Relaxed surfaces of ZrN4Sc4Al (P63/mmc)

Miller indices refer to the conventional cell with roughly a = 3.2 Å, c = 30.1 Å. A slab's termination, or an adsorbate's site, needn't be the most stable one. Unless it was free, the lattice is the bulk crystal's, which may come from another functional.

A (0001) slab (2 Al, 8 N, 8 Sc and 2 Zr atoms), relaxed in r2SCAN+rVV10 with the first 13 atoms held:
20
Lattice="3.1998 0 0 -1.5999 2.7711 0 0 0 42.6546" pbc="T T F"
Zr 0 0 12.616
N 1.6 0.924 13.929
Sc 0 1.847 15.226
N 0 0 16.563
Sc 1.6 0.924 17.731
Al 0 1.847 20.129
Sc 1.6 0.924 22.526
N 0 0 23.694
Sc 0 1.847 25.031
N 1.6 0.924 26.328
Zr 0 0 27.642
N 0 1.847 28.955
Sc 1.6 0.924 30.252
Sc 0 1.847 7.5
N 0 0 8.664
Sc 1.6 0.924 10.006
N 0 1.847 11.309
N 0 0 31.583
Sc 0 1.847 32.762
Al 1.6 0.924 35.123

A (10-18) slab (10 Al, 40 N, 40 Sc and 10 Zr atoms), relaxed in r2SCAN+rVV10:
100
Lattice="3.1998 0 0 0 37.3439 0 0 0 25.5324" pbc="T T F"
Sc 1.6 18.833 7.619
Sc 1.6 9.121 7.682
N 0 14.058 7.733
Al 1.6 21.846 7.725
Zr 0 12.172 8.186
Sc 0 24.566 8.207
N 1.6 25.993 8.224
Sc 0 27.621 8.325
N 1.6 29.192 8.295
N 1.6 7.212 8.442
Zr 0 30.793 8.441
N 1.6 32.361 8.373
Sc 0 36.975 8.411
Sc 0 33.903 8.491
N 1.6 35.556 8.462
N 1.6 17.103 8.553
Sc 1.6 14.859 8.724
N 0 9.762 8.962
Sc 1.6 5.266 9.064
Al 1.6 2.017 9.288
N 1.6 12.518 9.729
Al 0 20.399 9.655
Sc 0 7.707 9.803
Sc 0 17.325 9.817
Sc 1.6 22.841 10.442
N 0 24.338 10.366
N 0 5.553 10.452
Zr 1.6 10.41 10.463
Sc 1.6 25.937 10.485
N 0 27.534 10.473
N 0 15.285 10.601
Zr 1.6 29.128 10.595
N 0 30.74 10.57
Sc 1.6 35.436 10.648
Sc 1.6 32.33 10.673
N 0 33.923 10.668
Sc 0 13.098 11.184
Al 0 0.554 11.314
Sc 0 3.566 11.317
N 1.6 8.25 11.317
N 0 10.966 11.998
Sc 1.6 15.642 11.951
Sc 1.6 6.144 12.083
Al 1.6 18.654 12.059
Sc 0 21.156 12.637
N 1.6 22.654 12.611
N 1.6 3.976 12.747
Sc 0 24.279 12.685
N 1.6 25.863 12.693
Zr 0 8.802 12.766
N 1.6 13.628 12.785
Zr 0 27.474 12.766
N 1.6 29.085 12.84
Sc 0 30.669 12.848
N 1.6 32.294 12.921
Sc 0 33.792 12.895
Sc 1.6 11.46 13.449
N 0 6.638 13.534
Al 1.6 36.294 13.473
Sc 1.6 1.962 13.582
N 1.6 9.353 14.215
Sc 0 14.038 14.216
Al 0 17.05 14.219
Sc 0 4.505 14.348
N 0 2.319 14.931
Sc 1.6 19.512 14.884
N 0 21.025 14.864
Sc 1.6 22.617 14.859
Zr 1.6 25.82 14.938
N 0 24.207 14.963
Sc 1.6 29.01 15.048
Zr 1.6 7.194 15.069
N 0 12.05 15.081
N 0 27.414 15.059
Sc 1.6 32.107 15.091
N 0 30.61 15.166
Sc 0 0.279 15.715
Sc 0 9.897 15.73
N 1.6 5.086 15.804
Al 0 34.549 15.877
Al 1.6 15.587 16.244
Sc 1.6 12.338 16.469
N 0 7.842 16.57
Sc 1.6 2.745 16.808
N 1.6 0.501 16.979
Sc 0 21.044 17.041
N 1.6 10.392 17.091
Sc 0 17.973 17.121
N 1.6 19.392 17.07
Zr 0 24.155 17.092
N 1.6 22.587 17.159
N 1.6 25.756 17.238
Sc 0 27.327 17.207
Zr 0 5.432 17.346
N 1.6 28.955 17.308
Sc 0 30.382 17.325
N 0 3.546 17.8
Al 1.6 33.101 17.807
Sc 1.6 8.483 17.851
Sc 1.6 36.115 17.914

A (10-13) slab (8 Al, 32 N, 32 Sc and 8 Zr atoms), relaxed in r2SCAN+rVV10 with the first 48 atoms held:
80
Lattice="3.1998 0 0 1.5999 31.1806 0 0 0 30.4137" pbc="T T F"
N 1.6 1.588 12.142
Sc 3.2 25.956 12.174
Zr 3.2 13.004 12.425
Sc 1.6 10.242 12.619
Sc 3.2 0.053 12.676
N 1.6 24.42 12.708
Sc 3.2 7.581 12.842
N 3.2 29.738 13.22
Sc 3.2 23.049 13.287
N 3.2 16.809 13.477
Al 1.6 20.492 13.538
N 1.6 14.024 13.665
Zr 1.6 28.225 13.76
N 3.2 11.246 13.855
Al 3.2 4.778 13.983
N 1.6 8.461 14.043
Sc 1.6 2.221 14.234
N 3.2 26.713 14.3
Sc 1.6 17.689 14.679
N 3.2 0.85 14.813
Sc 1.6 25.217 14.845
Sc 3.2 15.028 14.901
Zr 1.6 12.266 15.096
Sc 3.2 9.504 15.29
Sc 3.2 30.495 15.347
N 3.2 23.682 15.379
Sc 1.6 6.843 15.512
N 1.6 28.999 15.891
Sc 1.6 22.31 15.957
N 1.6 16.071 16.148
Al 3.2 19.753 16.209
N 3.2 13.286 16.336
Zr 3.2 27.487 16.431
N 1.6 10.507 16.526
Al 1.6 4.04 16.654
N 3.2 7.722 16.714
Sc 3.2 1.483 16.905
N 1.6 25.974 16.971
Sc 3.2 16.95 17.35
N 1.6 0.111 17.484
Sc 3.2 24.478 17.516
Sc 1.6 14.289 17.572
Zr 3.2 11.527 17.766
Sc 1.6 8.765 17.961
N 1.6 22.943 18.049
Sc 1.6 29.756 18.017
Sc 3.2 21.571 18.628
N 3.2 28.26 18.562
Sc 3.2 9.089 7.704
N 1.6 9.94 8.7
Sc 1.6 3.624 8.931
Al 3.2 6.158 8.875
N 3.2 2.315 9.492
Sc 1.6 0.771 10.108
Sc 3.2 10.978 10.063
Sc 1.6 8.296 10.222
N 1.6 30.455 10.545
N 1.6 12.038 11.182
Zr 3.2 29.012 11.179
Al 1.6 5.523 11.28
N 3.2 9.251 11.38
Sc 3.2 2.982 11.575
N 1.6 27.447 11.609
N 3.2 15.335 18.807
N 1.6 12.52 19.021
Al 1.6 19.01 18.959
Zr 1.6 26.699 19.008
N 3.2 9.748 19.199
N 3.2 25.261 19.649
Sc 1.6 16.223 20
Sc 1.6 23.772 20.09
Sc 3.2 13.57 20.225
Zr 1.6 10.848 20.368
N 3.2 22.232 20.707
Sc 1.6 20.92 21.271
Al 3.2 18.365 21.386
N 1.6 14.592 21.506
N 3.2 11.777 21.674
Sc 3.2 15.483 22.626
Sc 1.6 12.769 22.744

A (21-30) slab (20 Al, 80 N, 80 Sc and 20 Zr atoms), relaxed in r2SCAN+rVV10 with the first 94 atoms held:
200
Lattice="8.4658 0 0 0 30.052 0 0 0 27.9175" pbc="T T F"
Sc 6.652 2.61 11.689
Al 6.652 7.513 11.689
Sc 6.652 12.416 11.689
N 6.652 16.34 11.689
Sc 6.652 20.142 11.689
Sc 6.652 24.936 11.689
N 6.652 28.738 11.689
N 0 1.314 12.039
Sc 0 5.116 12.039
Sc 0 9.91 12.039
N 0 13.712 12.039
Sc 0 17.636 12.039
Al 0 22.539 12.039
Sc 0 27.442 12.039
Zr 1.814 0 12.388
N 1.814 3.948 12.388
N 1.814 11.078 12.388
Zr 1.814 15.026 12.388
N 1.814 18.974 12.388
N 1.814 26.104 12.388
Sc 3.628 2.61 12.737
Al 3.628 7.513 12.737
Sc 3.628 12.416 12.737
N 3.628 16.34 12.737
Sc 3.628 20.142 12.737
Sc 3.628 24.936 12.737
N 3.628 28.738 12.737
N 5.442 1.314 13.086
Sc 5.442 5.116 13.086
Sc 5.442 9.91 13.086
N 5.442 13.712 13.086
Sc 5.442 17.636 13.086
Al 5.442 22.539 13.086
Sc 5.442 27.442 13.086
Zr 7.256 0 13.435
N 7.256 3.948 13.435
N 7.256 11.078 13.435
Zr 7.256 15.026 13.435
N 7.256 18.974 13.435
N 7.256 26.104 13.435
Sc 0.605 2.61 13.784
Al 0.605 7.513 13.784
Sc 0.605 12.416 13.784
N 0.605 16.34 13.784
Sc 0.605 20.142 13.784
Sc 0.605 24.936 13.784
N 0.605 28.738 13.784
N 2.419 1.314 14.133
Sc 2.419 5.116 14.133
Sc 2.419 9.91 14.133
N 2.419 13.712 14.133
Sc 2.419 17.636 14.133
Al 2.419 22.539 14.133
Sc 2.419 27.442 14.133
Zr 4.233 0 14.482
N 4.233 3.948 14.482
N 4.233 11.078 14.482
Zr 4.233 15.026 14.482
N 4.233 18.974 14.482
N 4.233 26.104 14.482
Sc 6.047 2.61 14.832
Al 6.047 7.513 14.832
Sc 6.047 12.416 14.832
N 6.047 16.34 14.832
Sc 6.047 20.142 14.832
Sc 6.047 24.936 14.832
N 6.047 28.738 14.832
N 7.861 1.314 15.181
Sc 7.861 5.116 15.181
Sc 7.861 9.91 15.181
N 7.861 13.712 15.181
Sc 7.861 17.636 15.181
Al 7.861 22.539 15.181
Sc 7.861 27.442 15.181
Zr 1.209 0 15.53
N 1.209 3.948 15.53
N 1.209 11.078 15.53
Zr 1.209 15.026 15.53
N 1.209 18.974 15.53
N 1.209 26.104 15.53
Sc 3.023 2.61 15.879
Al 3.023 7.513 15.879
Sc 3.023 12.416 15.879
N 3.023 16.34 15.879
Sc 3.023 20.142 15.879
Sc 3.023 24.936 15.879
N 3.023 28.738 15.879
N 4.838 1.314 16.228
Sc 4.838 5.116 16.228
Sc 4.838 9.91 16.228
N 4.838 13.712 16.228
Sc 4.838 17.636 16.228
Al 4.838 22.539 16.228
Sc 4.838 27.442 16.228
Sc 3.804 5.027 7.922
Al 2.055 7.513 7.902
Sc 3.804 9.999 7.922
N 5.451 3.845 8.342
N 5.451 11.181 8.342
Sc 7.2 2.508 8.681
Sc 7.2 12.518 8.681
Sc 0.787 5.159 8.939
Sc 0.787 9.867 8.939
N 0.564 1.178 8.958
Al 7.567 7.513 9
N 0.564 13.848 8.958
N 2.553 4.028 9.261
N 2.553 10.998 9.261
Zr 2.35 15.125 9.377
Zr 2.35 29.952 9.377
Sc 4.316 2.681 9.69
Al 4.346 7.513 9.652
Sc 4.316 12.345 9.69
N 4.157 16.408 9.709
N 4.157 28.67 9.709
Sc 6.149 5.11 9.881
Sc 6.149 9.916 9.881
N 6.102 1.35 9.958
N 6.102 13.676 9.958
Sc 5.964 17.699 10.119
Sc 5.964 27.379 10.119
N 7.927 3.894 10.17
N 7.927 11.132 10.17
Zr 7.905 0.097 10.38
Zr 7.905 14.929 10.38
N 7.781 19.004 10.443
N 7.781 26.074 10.443
Sc 1.269 2.617 10.551
Sc 1.269 12.409 10.551
N 1.265 16.296 10.622
N 1.265 28.782 10.622
Al 1.325 7.513 10.725
Sc 1.026 20.137 10.677
Sc 1.026 24.941 10.677
N 3.024 1.275 10.882
N 3.024 13.751 10.882
Sc 3.076 5.155 11.021
Sc 3.076 9.871 11.021
Sc 3.084 17.579 11.099
Sc 3.084 27.499 11.099
Zr 4.874 0.01 11.255
Zr 4.874 15.016 11.255
N 4.865 3.927 11.351
N 4.865 11.099 11.351
N 4.869 18.888 11.399
Al 2.712 22.539 11.356
N 4.869 26.189 11.399
N 6.62 3.862 16.519
N 6.62 11.164 16.519
Al 0.312 7.513 16.561
N 6.624 18.953 16.566
N 6.624 26.125 16.566
Zr 6.616 15.035 16.662
Zr 6.616 30.042 16.662
Sc 8.405 2.553 16.819
Sc 8.405 12.473 16.819
Sc 8.413 20.181 16.896
Sc 8.413 24.897 16.896
N 0 16.301 17.036
N 0 28.777 17.036
Sc 1.998 5.111 17.24
Sc 1.998 9.915 17.24
Al 1.698 22.539 17.192
N 1.759 1.27 17.296
N 1.759 13.756 17.296
Sc 1.754 17.643 17.367
Sc 1.754 27.435 17.367
N 3.708 3.978 17.475
N 3.708 11.048 17.475
Zr 3.584 15.123 17.537
Zr 3.584 29.955 17.537
N 3.562 18.92 17.748
N 3.562 26.158 17.748
Sc 5.525 2.673 17.798
Sc 5.525 12.353 17.798
N 5.387 16.376 17.959
Sc 5.34 20.136 18.037
Sc 5.34 24.942 18.037
N 5.387 28.702 17.959
N 7.333 1.382 18.209
N 7.333 13.644 18.209
Sc 7.173 17.707 18.228
Sc 7.173 27.371 18.228
Al 7.143 22.539 18.265
Zr 0.673 0.1 18.54
Zr 0.673 14.926 18.54
N 0.47 19.054 18.657
N 0.47 26.024 18.657
Al 3.922 22.539 18.918
N 2.459 16.204 18.959
Sc 2.237 20.185 18.978
Sc 2.237 24.893 18.978
N 2.459 28.874 18.959
Sc 4.289 17.534 19.236
Sc 4.289 27.544 19.236
N 6.038 18.871 19.576
N 6.038 26.207 19.576
Sc 7.685 20.053 19.996
Al 0.968 22.539 20.015
Sc 7.685 25.025 19.996
